Relaxed point defects in CdSe (F-43m)

Each is one defect in a periodic cell, named by the atoms that it adds and removes. Nearby atoms may have rearranged, and its site needn't be the most stable one. Unless it was free, the lattice is the bulk crystal's, which may come from another functional.

One interstitial As atom (AsCd27Se27, charge -1), loosely relaxed in r2SCAN:
55
Lattice="9.2015 0 -9.2015 0 9.2015 -9.2015 9.2015 9.2015 0" pbc="T T T"
Se 14.167 13.888 -17.001
Se 16.936 16.952 -16.844
As 10.248 10.57 -16.312
Cd 12.108 14.8 -15.53
Cd 12.343 9.419 -15.403
Cd 9.211 6.162 -15.326
Cd 15.197 18.216 -15.285
Cd 8.765 12.208 -14.9
Se 10.725 7.797 -13.908
Se 13.631 16.552 -13.919
Se 13.875 10.836 -13.794
Se 16.906 13.803 -13.806
Se 10.574 13.714 -13.606
Se 7.348 10.477 -13.521
Cd 12.28 18.239 -12.39
Cd 15.41 9.321 -12.272
Cd 15.297 15.311 -12.274
Cd 9.15 9.051 -12.179
Cd 12.229 12.224 -12.208
Cd 9.187 15.404 -12.179
Se 10.865 4.77 -11.106
Se 13.877 7.729 -10.798
Se 4.589 10.523 -10.751
Se 10.715 10.62 -10.708
Se 16.919 10.83 -10.732
Se 7.68 13.755 -10.741
Se 13.773 13.758 -10.693
Se 10.725 16.914 -10.677
Se 7.73 7.403 -10.634
Cd 9.288 0.177 -9.165
Cd 3.062 6.145 -9.184
Cd 6.243 9.078 -9.221
Cd 12.241 9.076 -9.179
Cd 9.226 12.234 -9.206
Cd 9.303 5.707 -9.114
Cd 15.29 12.227 -9.138
Se 10.867 3.499 -7.932
Se 10.737 7.476 -7.688
Se 4.567 7.717 -7.661
Se 7.731 10.636 -7.685
Se 13.762 10.622 -7.652
Se 10.731 13.781 -7.661
Se 7.479 4.543 -7.506
Cd 9.259 9.071 -6.174
Cd 6.256 12.272 -6.188
Cd 6.052 6.21 -6.1
Cd 12.271 12.232 -6.147
Se 4.593 4.568 -4.611
Se 7.657 7.674 -4.574
Se 10.75 10.644 -4.642
Cd 3.16 6.372 -3.296
Cd 0.083 3.075 -3.126
Cd 6.011 3.074 -2.954
Cd 3.516 3.405 -0.479
Cd 6.339 6.317 -0.084
